Relaxed structures: amorphous Fe66B26Ga8

A learned potential made each cell by melting and quenching, and DFT then relaxed it at 0 K.

A cell of the glass, with its volume free (26 B, 66 Fe and 8 Ga atoms), relaxed in r2SCAN:
100
Lattice="10.1051 0 0 0 10.1051 0 0 0 10.1051" pbc="T T T"
Fe 8.056 3.308 0.077
Fe 4.63 6.738 0.107
Fe 3.348 4.713 0.151
B 1.862 3.288 0.395
Ga 2.141 6.755 0.447
Ga 5.855 9.07 0.389
Fe 3.906 2.529 0.605
Fe 5.865 4.511 0.803
B 0.078 0.771 0.961
Fe 0.61 4.892 0.951
Fe 1.425 9.085 1.013
Fe 9.7 7.138 1.137
Fe 6.085 1.966 1.273
Fe 4.014 0.273 1.417
Fe 1.894 1.414 1.382
Fe 8.2 1.151 1.782
Fe 8.262 5.293 1.912
Fe 3.775 8.153 1.859
Ga 8.072 8.722 1.873
B 7.481 3.361 2.134
B 4.195 3.948 2.074
Fe 6.196 6.964 2.133
Fe 9.711 3.031 2.185
Fe 2.177 3.582 2.442
Fe 3.706 5.888 2.716
Fe 0.001 9.905 2.745
Fe 6.1 9.889 2.784
Fe 1.371 7.144 2.883
Fe 4.303 2.017 2.993
B 0.234 5.02 3.022
B 0.961 1.707 3.23
Fe 5.891 4.253 3.267
Fe 2.326 9.998 3.315
Fe 8.936 7.089 3.571
B 4.295 9.713 3.628
B 3.042 8.007 3.711
B 9.4 1.659 3.82
Fe 7.088 2.072 3.794
B 1.901 5.165 3.762
B 7.024 8.287 3.87
B 2.447 2.081 4.03
Fe 5.039 7.763 4.085
Fe 8.558 4.24 4.212
Fe 8.282 10.006 4.385
Fe 3.583 3.972 4.528
Fe 6.859 6.22 4.453
Fe 0.785 3.363 4.579
B 4.813 5.72 4.63
B 5.348 2.79 4.746
Ga 0.488 8.541 4.847
Fe 0.441 5.944 4.957
Fe 1.078 0.8 5.218
Fe 4.014 1.206 5.154
Fe 2.817 6.514 5.179
Fe 3.36 9.004 5.442
Fe 5.888 9.772 5.357
B 8.492 5.951 5.55
Fe 8.908 2.12 5.783
B 2.385 2.4 5.838
Fe 5.983 4.432 5.838
Fe 7.608 8.152 5.915
Fe 6.559 1.933 6.2
Fe 5.108 6.945 6.332
B 7.823 0.319 6.379
B 4.051 5.116 6.407
Fe 2.108 4.379 6.465
Fe 4.255 3.006 6.821
Fe 9.751 4.621 6.752
Fe 9.588 7.131 6.879
B 1.267 6.169 6.951
Fe 1.619 8.247 7.032
Fe 9.694 9.759 7.003
Fe 2.798 0.561 7.127
B 4.978 1.125 7.19
Fe 0.722 2.286 7.226
B 4.691 9.556 7.203
B 3.648 8.245 7.321
Fe 7.666 3.734 7.447
Fe 7.349 6.099 7.375
Fe 6.618 0.103 8.041
Fe 3.08 6.41 7.974
B 3.401 4.384 8.134
Fe 8.506 1.56 8.167
Fe 5.253 5.232 8.27
Fe 5.527 7.969 8.341
B 9.483 3.448 8.402
Ga 7.991 8.244 8.401
Fe 2.663 2.529 8.67
Fe 1.289 4.557 8.735
Fe 5.884 2.675 8.753
Ga 1.302 0.392 8.976
B 6.967 4.665 9.113
Ga 0.391 8.095 9.058
Fe 4.435 0.689 9.158
Ga 9.162 5.611 9.179
Fe 3.196 8.733 9.376
B 7.252 1.304 9.806
Fe 0.189 2.389 9.882
Fe 8.861 9.965 9.907
Fe 7.04 6.574 10.018

A cell of the glass, with its volume free (26 B, 66 Fe and 8 Ga atoms), relaxed in r2SCAN:
100
Lattice="10.1134 0 0 0 10.1134 0 0 0 10.1134" pbc="T T T"
Fe 1.275 2.394 0.067
Fe 9.769 6.148 0.113
Fe 3.584 1.368 0.414
B 5.292 2.346 0.407
Fe 3.683 3.867 0.403
B 9.222 1.943 0.582
Ga 7.33 9.808 0.573
Ga 1.724 7.065 0.947
Fe 9.026 3.873 0.997
B 3.663 9.425 1.027
Fe 9.691 0.159 1.423
Ga 1.37 4.541 1.404
Fe 7.086 5.44 1.398
Fe 4.533 6.072 1.353
Ga 8.256 7.603 1.61
Fe 5.53 8.41 1.713
Fe 5.655 0.853 1.922
Fe 2.218 0.521 2.029
Fe 5.396 3.392 2.149
Fe 7.934 1.844 2.405
Fe 0.37 2.268 2.37
Ga 2.861 2.869 2.622
B 7.492 3.882 2.607
Fe 9.853 5.964 2.612
Fe 3.22 7.988 2.615
Fe 0.505 8.397 2.607
B 3.996 9.927 2.71
B 9.278 4.004 2.977
Fe 7.782 9.529 3.182
B 0.784 0.196 3.272
B 4.943 7.182 3.447
Fe 5.722 5.298 3.479
B 9.465 0.973 3.642
Ga 3.143 5.59 3.613
B 6.459 0.917 3.87
Fe 4.417 1.603 3.94
Fe 1.155 4.247 3.905
Fe 7.939 5.197 4.115
Fe 5.311 9.182 4.066
Fe 6.717 2.947 4.331
B 4.724 3.673 4.343
Ga 8.734 7.514 4.267
Fe 2.545 9.521 4.33
Fe 1.257 7.122 4.435
Fe 1.533 1.701 4.569
Fe 9.366 2.916 4.624
Fe 8.178 1.003 5.111
Fe 0.004 9.569 5.074
Fe 9.879 5.438 5.27
Fe 6.188 7.016 5.258
Fe 3.62 7.566 5.257
Fe 2.967 3.455 5.468
B 6.491 4.854 5.481
Fe 4.437 5.391 5.8
Fe 7.408 8.967 5.825
Fe 5.917 0.78 5.893
B 0.759 3.649 5.917
B 1.576 8.393 6.045
B 1.761 0.141 6.141
Fe 3.612 0.962 6.055
B 7.951 5.906 6.095
B 4.98 9.003 6.061
Fe 5.43 3.116 6.377
Fe 8.118 3.826 6.499
Fe 1.983 5.668 6.451
Fe 0.036 1.654 6.587
Fe 9.77 7.597 6.566
B 8.868 9.985 6.913
Fe 7.57 1.625 7.339
B 3.478 2.556 7.26
Fe 3.159 8.721 7.34
Fe 6.233 5.355 7.524
B 4.855 9.999 7.538
Fe 9.929 5.387 7.68
Fe 5.34 7.729 7.664
Fe 0.678 9.582 7.657
Fe 1.461 3.341 7.801
Fe 7.783 7.078 7.778
Fe 3.897 4.386 7.941
B 3.47 6.548 7.861
Fe 2.735 0.812 8.239
B 6.86 3.381 8.182
Fe 7.04 9.558 8.187
Fe 5.14 1.844 8.44
Fe 1.437 7.407 8.39
B 0.76 1.405 8.503
Fe 9.216 2.854 8.685
B 3.094 2.724 8.964
Fe 9.132 0.538 9.073
Fe 8.032 4.92 9.134
B 4.614 5.932 9.122
Fe 2.176 5.324 9.268
Ga 9.361 8.329 9.314
B 0.269 4.319 9.432
Fe 5.022 9.626 9.574
Fe 5.825 4.314 9.804
Fe 6.393 7.017 9.789
Fe 3.68 7.721 9.78
Fe 7.184 2.163 9.933
Fe 1.665 9.512 10.039

A cell of the glass, with its volume free (26 B, 66 Fe and 8 Ga atoms), relaxed in r2SCAN:
100
Lattice="10.1188 0 0 0 10.1188 0 0 0 10.1188" pbc="T T T"
Ga 7.406 1.703 0.221
B 5.623 7.941 0.202
Fe 0.011 8.264 0.218
Ga 9.512 5.793 0.313
Fe 7.682 8.162 0.577
Fe 1.642 2.165 0.813
Fe 5.254 4.729 0.932
B 2.412 7.672 1.013
Fe 7.96 4.04 1.142
Fe 3.953 8.994 1.178
Fe 1.641 9.662 1.495
B 6.001 8.915 1.634
Fe 5.219 0.878 1.658
Ga 9.513 1.881 1.731
Fe 3.626 3.043 1.781
Fe 0.759 4.231 1.814
B 3.07 0.971 1.931
Ga 3.085 5.514 2.031
Fe 5.195 6.967 1.961
B 9.014 8.009 2.132
Fe 7.641 10.11 2.057
Fe 0.828 7.007 2.211
Fe 6.353 2.849 2.483
Fe 8.907 5.815 2.642
Fe 9.898 9.748 2.999
Fe 6.556 5.293 3.144
Fe 7.173 7.643 3.205
Fe 2.971 7.713 3.165
B 8.125 3.896 3.268
B 6.343 0.972 3.456
Fe 1.119 1.611 3.556
Fe 5.163 9.258 3.582
Fe 4.161 1.628 3.68
Fe 2.688 9.922 3.678
Ga 2.322 3.642 3.85
Fe 8.39 1.761 3.975
Fe 4.74 3.9 3.978
Fe 9.91 3.703 4.225
Fe 9.454 7.668 4.156
Fe 4.732 6.591 4.304
Fe 1.193 5.831 4.45
Fe 7.425 9.647 4.538
Fe 8.459 5.562 4.947
Fe 7.076 3.599 5.085
B 6.016 8.052 5.089
Fe 1.5 8.383 5.106
B 6.567 6.416 5.2
B 2.884 6.816 5.172
B 3.944 0.374 5.303
Fe 5.823 1.608 5.357
B 9.937 1.938 5.465
B 5.549 5.034 5.483
Ga 9.607 9.687 5.581
Fe 3.277 4.879 5.746
Fe 3.885 8.528 5.723
Fe 1.807 0.623 5.92
B 0.115 4.988 5.992
Fe 3.539 2.332 6.077
Fe 1.291 3.268 6.18
Fe 7.836 7.757 6.227
Fe 7.997 1.196 6.308
Fe 0.103 7.022 6.445
Ga 6.193 9.604 6.709
Fe 8.953 3.544 6.811
B 7.019 2.898 7.023
B 8.967 5.631 7.037
Fe 4.771 6.378 6.962
Fe 5.149 3.715 7.07
B 2.34 8.988 7.111
Fe 6.966 5.346 7.159
Fe 2.324 6.861 7.243
Fe 3.928 0.18 7.524
Fe 10.098 1.385 7.483
B 3.871 8.143 7.804
Fe 0.317 8.997 7.786
B 1.829 0.309 8.104
Fe 6.003 1.482 8.085
B 4.07 2.172 8.145
Fe 0.616 4.939 8.139
B 8.162 2.028 8.181
Ga 3.168 4.666 8.35
Fe 6.241 7.778 8.344
Fe 2.055 2.398 8.381
Fe 8.715 7.147 8.506
B 8.58 4.934 8.599
B 0.728 7.146 8.581
Fe 8.194 9.71 8.598
B 5.396 5.093 8.756
Fe 7.026 3.711 8.984
Fe 2.296 8.595 9.25
B 4.402 8.85 9.259
Fe 9.6 3.051 9.466
Fe 4.138 6.684 9.616
Fe 0.419 0.527 9.718
Fe 3.345 0.794 9.823
B 1.383 3.923 9.843
Fe 5.995 9.944 9.79
Fe 5.01 2.634 9.943
Fe 6.953 6.002 9.935
Fe 1.79 6.072 9.997

A cell of the glass, with its volume free (26 B, 66 Fe and 8 Ga atoms), relaxed in r2SCAN:
100
Lattice="10.1191 0 0 0 10.1191 0 0 0 10.1191" pbc="T T T"
Fe 0.115 2.302 0.124
B 8.203 8.155 0.136
Ga 5.398 0.165 0.405
Fe 2.284 3.088 0.444
Fe 6.989 4.208 0.41
Fe 7.698 0.027 0.519
B 8.211 2.315 0.525
B 1.665 6.538 0.767
Fe 3.847 6.841 0.819
Fe 0.536 4.744 0.947
B 2.614 5.077 0.911
Fe 3.392 9.217 0.99
B 5.995 5.972 1.268
Fe 6.394 8.12 1.256
Fe 4.032 1.791 1.444
Fe 4.469 4.42 1.56
Fe 8.293 6.101 1.614
Fe 1.346 8.443 1.832
Fe 6.638 2.162 1.868
B 0.264 6.571 1.93
Fe 9.292 0.984 2.044
B 0.736 2.886 2.006
Fe 8.952 8.566 2.036
Fe 8.834 3.487 2.157
Fe 1.901 0.984 2.332
Fe 2.557 3.587 2.835
Fe 2.226 6.125 2.771
B 3.198 7.956 2.811
Fe 6.44 4.559 2.874
Fe 4.866 9.163 2.865
B 4.942 2.917 2.994
Fe 4.975 6.612 2.959
Fe 7.168 0.002 3.113
B 5.29 1.134 3.111
B 8.15 2.031 3.456
Fe 0.464 4.597 3.586
Fe 7.211 7.536 3.578
Fe 0.367 2.124 3.833
Fe 9.927 7.209 3.767
B 1.721 7.839 3.923
Fe 0.514 9.664 3.893
Fe 3.622 1.763 4.135
Ga 8.323 5.324 4.11
B 8.686 8.795 4.262
Fe 4.399 4.301 4.41
B 2.484 4.976 4.502
Fe 6.35 2.345 4.577
B 5.431 8.082 4.621
Fe 2.947 9.336 4.575
B 1.823 0.965 4.677
Fe 3.508 6.933 4.794
Fe 8.631 0.651 4.887
Fe 5.215 0.121 5.038
Fe 6.057 6.064 5.166
Fe 2.002 3.168 5.43
Fe 1.202 6.273 5.413
Ga 9.097 3.088 5.454
Fe 7.221 8.74 5.869
B 6.971 0.711 5.959
B 5.743 4.113 5.973
Fe 9.986 8.779 6.048
Fe 8.865 6.676 6.05
Fe 0.48 1.266 6.313
Fe 2.94 0.669 6.505
Fe 4.341 2.675 6.548
Fe 7.71 4.658 6.529
Fe 3.465 5.065 6.541
Fe 4.816 8.213 6.541
Fe 0.452 4.602 6.932
Ga 2.403 7.73 6.893
Fe 6.888 2.491 6.957
Fe 6.681 6.673 7.34
Fe 5.538 0.548 7.364
Fe 8.359 0.317 7.552
B 0.348 6.901 7.567
Fe 1.149 9.639 7.836
Fe 1.867 2.707 7.986
Fe 9.211 2.803 7.954
Fe 5.783 4.407 8.13
Fe 8.827 8.091 8.133
Ga 4.351 6.624 8.44
B 0.123 1.117 8.477
Ga 3.745 9.424 8.511
B 7.633 3.819 8.594
Fe 8.985 5.47 8.587
Ga 6.515 8.801 8.586
Fe 4.13 1.917 8.917
Fe 1.672 5.618 8.868
B 0.433 3.968 9.089
Fe 3.606 4.295 9.085
Fe 6.631 1.975 9.279
B 8.74 1.233 9.366
Fe 1.932 8.072 9.472
Fe 7.049 6.56 9.64
Ga 1.973 0.705 9.909
Fe 9.851 9.582 9.868
B 8.969 3.891 10.008
B 5.271 5.236 9.963
B 5.174 3.278 10.107
Fe 9.942 7.087 10.091
